Relaxed structures from a DFT study of a neutral C atom on Si's site in clean Si(001)-2×1, with its top layer of Ge

They can include metastable forms and reference structures, such as a clean host or a free molecule. Learned potentials proposed many of the starting structures, and made any amorphous part.

A slab (CGe16H32Si207), relaxed in r2SCAN+rVV10 with the first 64 atoms held:
256
Lattice="15.3748 0 0 0 15.3748 0 0 0 32.5" pbc="T T F"
H 1.133 1.922 6
H 2.711 1.922 6
H 4.977 1.922 6
H 6.554 1.922 6
H 8.82 1.922 6
H 10.398 1.922 6
H 12.664 1.922 6
H 14.242 1.922 6
H 1.133 5.766 6
H 2.711 5.766 6
H 4.977 5.766 6
H 6.554 5.766 6
H 8.82 5.766 6
H 10.398 5.766 6
H 12.664 5.766 6
H 14.242 5.766 6
H 1.133 9.609 6
H 2.711 9.609 6
H 4.977 9.609 6
H 6.554 9.609 6
H 8.82 9.609 6
H 10.398 9.609 6
H 12.664 9.609 6
H 14.242 9.609 6
H 1.133 13.453 6
H 2.711 13.453 6
H 4.977 13.453 6
H 6.554 13.453 6
H 8.82 13.453 6
H 10.398 13.453 6
H 12.664 13.453 6
H 14.242 13.453 6
Si 0 1.922 6.968
Si 3.844 1.922 6.968
Si 7.687 1.922 6.968
Si 11.531 1.922 6.968
Si 0 5.766 6.968
Si 3.844 5.766 6.968
Si 7.687 5.766 6.968
Si 11.531 5.766 6.968
Si 0 9.609 6.968
Si 3.844 9.609 6.968
Si 7.687 9.609 6.968
Si 11.531 9.609 6.968
Si 0 13.453 6.968
Si 3.844 13.453 6.968
Si 7.687 13.453 6.968
Si 11.531 13.453 6.968
Si 0 0 8.327
Si 3.844 0 8.327
Si 7.687 0 8.327
Si 11.531 0 8.327
Si 0 3.844 8.327
Si 3.844 3.844 8.327
Si 7.687 3.844 8.327
Si 11.531 3.844 8.327
Si 0 7.687 8.327
Si 3.844 7.687 8.327
Si 7.687 7.687 8.327
Si 11.531 7.687 8.327
Si 0 11.531 8.327
Si 3.844 11.531 8.327
Si 7.687 11.531 8.327
Si 11.531 11.531 8.327
Si 1.922 0 9.676
Si 5.768 0 9.683
Si 9.607 0 9.677
Si 13.453 0 9.682
Si 1.922 3.844 9.674
Si 13.453 3.843 9.679
Si 5.784 3.874 9.708
Si 9.591 3.874 9.702
Si 1.922 7.687 9.672
Si 5.763 7.687 9.681
Si 9.612 7.687 9.676
Si 13.453 7.687 9.678
Si 1.922 11.531 9.674
Si 5.784 11.501 9.708
Si 9.591 11.501 9.703
Si 13.453 11.532 9.679
Si 1.924 1.923 11.026
Si 5.769 1.931 11.033
Si 9.606 1.931 11.022
Si 13.451 1.923 11.036
Si 1.924 5.767 11.023
Si 13.452 5.766 11.032
Si 1.924 9.608 11.023
Si 13.452 9.608 11.032
Si 5.769 13.444 11.033
Si 9.606 13.444 11.022
Si 1.923 13.452 11.026
Si 13.451 13.452 11.037
Si 5.81 5.814 11.093
Si 9.564 5.814 11.084
Si 5.81 9.561 11.093
Si 9.564 9.561 11.084
Si 0.006 1.922 12.383
Si 3.842 1.926 12.382
Si 11.521 1.926 12.382
Si 7.694 1.968 12.381
Si 0.006 5.766 12.378
Si 3.843 5.772 12.375
Si 11.521 5.771 12.374
Si 0.006 9.609 12.378
Si 3.843 9.604 12.375
Si 11.521 9.604 12.374
Si 3.841 13.45 12.382
Si 7.694 13.407 12.381
Si 11.521 13.45 12.383
Si 0.006 13.452 12.383
Si 7.693 6.037 12.563
Si 7.693 9.338 12.563
Si 0.006 0 13.736
Si 3.833 0.001 13.733
Si 7.694 0 13.723
Si 11.515 0.001 13.733
Si 0.013 3.845 13.734
Si 3.846 3.851 13.733
Si 7.7 3.936 13.73
Si 11.517 3.851 13.733
Si 0.007 7.687 13.731
Si 3.929 7.688 13.725
C 7.691 7.687 13.716
Si 11.427 7.688 13.722
Si 7.7 11.438 13.731
Si 0.013 11.529 13.734
Si 3.845 11.525 13.733
Si 11.517 11.525 13.733
Si 6.043 7.687 14.864
Si 9.326 7.688 14.895
Si 1.92 0 15.107
Si 5.766 0 15.063
Si 9.599 0 15.103
Si 13.446 0 15.067
Si 1.931 3.846 15.104
Si 5.78 3.846 15.067
Si 9.602 3.846 15.106
Si 13.453 3.847 15.064
Si 1.966 7.687 15.091
Si 13.403 7.687 15.052
Si 1.93 11.529 15.104
Si 5.78 11.529 15.067
Si 9.602 11.529 15.106
Si 13.453 11.528 15.064
Si 5.824 5.816 16.334
Si 5.824 9.559 16.334
Si 5.772 1.922 16.409
Si 13.45 1.924 16.411
Si 9.547 5.816 16.386
Si 13.445 5.774 16.402
Si 9.547 9.559 16.386
Si 13.444 9.601 16.403
Si 5.772 13.454 16.408
Si 13.45 13.451 16.41
Si 1.925 1.924 16.467
Si 9.602 1.922 16.465
Si 1.93 5.774 16.458
Si 1.93 9.601 16.458
Si 1.925 13.451 16.467
Si 9.603 13.453 16.466
Si 3.912 5.802 17.737
Si 11.517 5.802 17.735
Si 3.912 9.573 17.737
Si 11.517 9.572 17.735
Si 3.879 1.923 17.789
Si 7.658 1.921 17.799
Si 11.553 1.923 17.788
Si 15.346 1.925 17.791
Si 7.656 5.763 17.787
Si 15.346 5.774 17.781
Si 7.656 9.612 17.788
Si 15.346 9.601 17.781
Si 3.879 13.452 17.789
Si 7.658 13.454 17.799
Si 11.553 13.451 17.788
Si 15.346 13.451 17.791
Si 3.916 0 19.146
Si 11.593 0 19.145
Si 15.35 0 19.143
Si 7.619 3.846 19.15
Si 3.893 3.87 19.109
Si 11.53 3.87 19.108
Si 15.309 3.853 19.137
Si 3.921 7.687 19.137
Si 7.661 7.687 19.143
Si 11.585 7.687 19.134
Si 15.35 7.688 19.145
Si 3.893 11.505 19.109
Si 7.619 11.529 19.15
Si 11.53 11.504 19.108
Si 15.309 11.523 19.137
Si 7.662 0 19.155
Si 1.95 0.001 20.401
Si 9.635 0 20.414
Si 9.583 3.849 20.408
Si 1.914 3.861 20.379
Si 1.954 7.689 20.399
Si 9.63 7.687 20.409
Si 1.914 11.516 20.378
Si 9.583 11.525 20.408
Si 5.791 0 20.599
Si 13.476 0 20.585
Si 5.737 3.849 20.591
Si 13.409 3.86 20.562
Si 5.795 7.688 20.594
Si 13.472 7.688 20.58
Si 5.737 11.525 20.591
Si 13.409 11.514 20.562
Si 1.932 1.935 21.723
Si 9.611 1.925 21.747
Si 1.927 5.768 21.74
Si 1.928 9.61 21.74
Si 1.932 13.441 21.723
Si 9.611 13.449 21.748
Si 9.608 5.767 21.752
Si 9.608 9.607 21.751
Si 5.764 1.925 21.983
Si 13.444 1.934 21.957
Si 5.766 5.767 21.987
Si 13.447 5.767 21.971
Si 5.766 9.608 21.987
Si 13.447 9.607 21.971
Si 5.764 13.449 21.984
Si 13.444 13.44 21.957
Si 3.761 1.797 23.242
Si 11.458 1.798 23.243
Si 0.076 2.062 23.213
Si 7.765 2.054 23.248
Si 0.074 5.633 23.232
Si 3.765 5.894 23.249
Si 11.455 5.896 23.248
Si 3.765 9.479 23.25
Si 11.455 9.48 23.248
Si 0.075 9.738 23.231
Si 0.076 13.309 23.213
Si 7.765 13.32 23.248
Si 3.761 13.576 23.241
Si 11.459 13.578 23.243
Si 7.764 5.637 23.254
Si 7.764 9.737 23.254
Ge 0.93 7.685 24.047
Ge 0.922 15.373 24.017
Ge 8.625 -0.001 24.056
Ge 2.9 3.845 24.058
Ge 10.597 3.846 24.062
Ge 8.625 7.687 24.067
Ge 2.899 11.528 24.057
Ge 10.598 11.531 24.062
Ge 3.291 -0.001 24.837
Ge 11.011 0 24.849
Ge 0.514 3.84 24.843
Ge 0.514 11.532 24.843
Ge 8.216 3.843 24.861
Ge 3.308 7.687 24.855
Ge 11.009 7.688 24.859
Ge 8.217 11.531 24.861

A slab (CGe16H32Si207), relaxed in r2SCAN+rVV10 with the first 64 atoms held:
256
Lattice="15.3748 0 0 0 15.3748 0 0 0 32.5" pbc="T T F"
H 1.133 1.922 6
H 2.711 1.922 6
H 4.977 1.922 6
H 6.554 1.922 6
H 8.82 1.922 6
H 10.398 1.922 6
H 12.664 1.922 6
H 14.242 1.922 6
H 1.133 5.766 6
H 2.711 5.766 6
H 4.977 5.766 6
H 6.554 5.766 6
H 8.82 5.766 6
H 10.398 5.766 6
H 12.664 5.766 6
H 14.242 5.766 6
H 1.133 9.609 6
H 2.711 9.609 6
H 4.977 9.609 6
H 6.554 9.609 6
H 8.82 9.609 6
H 10.398 9.609 6
H 12.664 9.609 6
H 14.242 9.609 6
H 1.133 13.453 6
H 2.711 13.453 6
H 4.977 13.453 6
H 6.554 13.453 6
H 8.82 13.453 6
H 10.398 13.453 6
H 12.664 13.453 6
H 14.242 13.453 6
Si 0 1.922 6.968
Si 3.844 1.922 6.968
Si 7.687 1.922 6.968
Si 11.531 1.922 6.968
Si 0 5.766 6.968
Si 3.844 5.766 6.968
Si 7.687 5.766 6.968
Si 11.531 5.766 6.968
Si 0 9.609 6.968
Si 3.844 9.609 6.968
Si 7.687 9.609 6.968
Si 11.531 9.609 6.968
Si 0 13.453 6.968
Si 3.844 13.453 6.968
Si 7.687 13.453 6.968
Si 11.531 13.453 6.968
Si 0 0 8.327
Si 3.844 0 8.327
Si 7.687 0 8.327
Si 11.531 0 8.327
Si 0 3.844 8.327
Si 3.844 3.844 8.327
Si 7.687 3.844 8.327
Si 11.531 3.844 8.327
Si 0 7.687 8.327
Si 3.844 7.687 8.327
Si 7.687 7.687 8.327
Si 11.531 7.687 8.327
Si 0 11.531 8.327
Si 3.844 11.531 8.327
Si 7.687 11.531 8.327
Si 11.531 11.531 8.327
Si 1.922 0 9.676
Si 5.768 0 9.683
Si 9.607 0 9.677
Si 13.453 0 9.681
Si 1.922 3.844 9.674
Si 13.453 3.843 9.679
Si 5.784 3.874 9.708
Si 9.591 3.874 9.703
Si 1.921 7.687 9.672
Si 5.763 7.687 9.682
Si 9.611 7.687 9.676
Si 13.453 7.687 9.678
Si 1.922 11.531 9.674
Si 5.784 11.501 9.708
Si 9.591 11.5 9.703
Si 13.453 11.532 9.679
Si 1.924 1.923 11.026
Si 5.769 1.931 11.033
Si 9.606 1.931 11.022
Si 13.451 1.923 11.036
Si 1.924 5.767 11.023
Si 13.452 5.766 11.032
Si 1.924 9.608 11.022
Si 13.452 9.609 11.032
Si 5.769 13.444 11.033
Si 9.606 13.444 11.022
Si 1.924 13.452 11.026
Si 13.451 13.452 11.036
Si 5.81 5.814 11.093
Si 9.564 5.814 11.084
Si 5.81 9.561 11.093
Si 9.564 9.56 11.084
Si 0.006 1.922 12.383
Si 3.841 1.925 12.382
Si 11.521 1.925 12.382
Si 7.694 1.968 12.381
Si 0.006 5.765 12.378
Si 3.843 5.772 12.375
Si 11.521 5.771 12.374
Si 0.006 9.609 12.378
Si 3.843 9.603 12.375
Si 11.521 9.604 12.374
Si 7.694 13.406 12.38
Si 0.006 13.452 12.383
Si 3.842 13.45 12.382
Si 11.521 13.45 12.382
Si 7.693 6.036 12.563
Si 7.693 9.338 12.563
Si 0.013 0 13.735
Si 3.841 0.001 13.733
Si 7.7 0 13.722
Si 11.522 0 13.734
Si 0.006 3.845 13.735
Si 3.838 3.85 13.732
Si 7.693 3.935 13.731
Si 11.51 3.85 13.732
Si 0.013 7.687 13.73
Si 3.935 7.688 13.726
C 7.696 7.687 13.716
Si 11.433 7.688 13.723
Si 7.693 11.439 13.731
Si 0.006 11.529 13.735
Si 3.838 11.525 13.732
Si 11.51 11.525 13.732
Si 6.051 7.687 14.865
Si 9.332 7.687 14.893
Si 1.928 0 15.107
Si 5.776 0 15.063
Si 9.607 0 15.103
Si 13.456 0 15.067
Si 1.923 3.846 15.103
Si 5.771 3.846 15.067
Si 9.595 3.845 15.106
Si 13.444 3.846 15.064
Si 1.973 7.687 15.091
Si 13.413 7.688 15.052
Si 1.923 11.529 15.104
Si 5.771 11.529 15.067
Si 9.595 11.529 15.106
Si 13.443 11.529 15.064
Si 5.824 5.815 16.334
Si 5.824 9.56 16.334
Si 5.772 1.922 16.409
Si 13.45 1.924 16.411
Si 9.548 5.817 16.385
Si 13.445 5.773 16.402
Si 9.548 9.558 16.385
Si 13.445 9.601 16.402
Si 5.772 13.453 16.409
Si 13.45 13.451 16.411
Si 1.925 1.924 16.467
Si 9.603 1.921 16.465
Si 1.93 5.774 16.457
Si 1.93 9.601 16.458
Si 1.925 13.451 16.467
Si 9.603 13.453 16.465
Si 3.912 5.8 17.736
Si 11.518 5.801 17.734
Si 3.912 9.575 17.736
Si 11.517 9.573 17.735
Si 3.879 1.924 17.79
Si 7.658 1.92 17.799
Si 11.553 1.924 17.788
Si 15.346 1.924 17.791
Si 7.658 5.764 17.787
Si 15.347 5.775 17.781
Si 7.658 9.611 17.787
Si 15.346 9.6 17.782
Si 11.553 13.45 17.788
Si 3.879 13.45 17.79
Si 7.658 13.455 17.799
Si 15.346 13.451 17.791
Si 3.874 0 19.145
Si 11.552 0 19.144
Si 15.308 0 19.145
Si 7.662 3.846 19.148
Si 3.935 3.87 19.111
Si 11.572 3.871 19.109
Si 15.351 3.853 19.136
Si 3.88 7.688 19.134
Si 7.62 7.687 19.144
Si 11.543 7.687 19.133
Si 15.308 7.687 19.146
Si 3.935 11.505 19.111
Si 7.662 11.529 19.148
Si 11.572 11.503 19.109
Si 15.351 11.523 19.137
Si 7.62 0 19.156
Si 1.901 0.001 20.402
Si 9.585 0 20.414
Si 9.633 3.85 20.407
Si 1.963 3.862 20.38
Si 1.905 7.688 20.397
Si 9.58 7.687 20.411
Si 1.963 11.515 20.38
Si 9.633 11.526 20.407
Si 5.738 0 20.599
Si 13.423 -0.001 20.585
Si 5.792 3.85 20.591
Si 13.463 3.861 20.561
Si 5.741 7.687 20.593
Si 13.418 7.687 20.58
Si 5.792 11.526 20.591
Si 13.463 11.514 20.561
Si 1.934 1.936 21.723
Si 9.611 1.926 21.747
Si 1.929 5.769 21.739
Si 1.928 9.608 21.739
Si 1.934 13.442 21.724
Si 9.611 13.449 21.748
Si 9.608 5.767 21.753
Si 9.608 9.608 21.751
Si 5.764 1.926 21.982
Si 13.443 1.934 21.956
Si 5.766 5.768 21.986
Si 13.447 5.767 21.971
Si 5.766 9.607 21.985
Si 13.447 9.607 21.971
Si 5.764 13.448 21.983
Si 13.443 13.439 21.956
Si 0.075 1.806 23.21
Si 7.765 1.798 23.245
Si 3.764 2.053 23.243
Si 11.458 2.054 23.243
Si 3.766 5.637 23.249
Si 11.457 5.636 23.25
Si 0.076 5.895 23.23
Si 0.075 9.477 23.231
Si 3.766 9.736 23.248
Si 11.455 9.736 23.247
Si 3.764 13.319 23.244
Si 11.458 13.318 23.245
Si 0.076 13.566 23.209
Si 7.765 13.578 23.247
Si 7.764 5.896 23.255
Si 7.764 9.48 23.253
Ge 2.896 -0.001 24.039
Ge 0.935 3.846 24.047
Ge 0.935 11.526 24.047
Ge 10.604 -0.002 24.052
Ge 8.625 3.846 24.065
Ge 2.902 7.686 24.058
Ge 10.597 7.686 24.062
Ge 8.626 11.53 24.065
Ge 0.51 -0.001 24.807
Ge 8.22 0.001 24.849
Ge 0.517 7.686 24.843
Ge 3.312 3.842 24.855
Ge 11.01 3.842 24.859
Ge 8.217 7.689 24.862
Ge 3.312 11.529 24.855
Ge 11.01 11.528 24.859
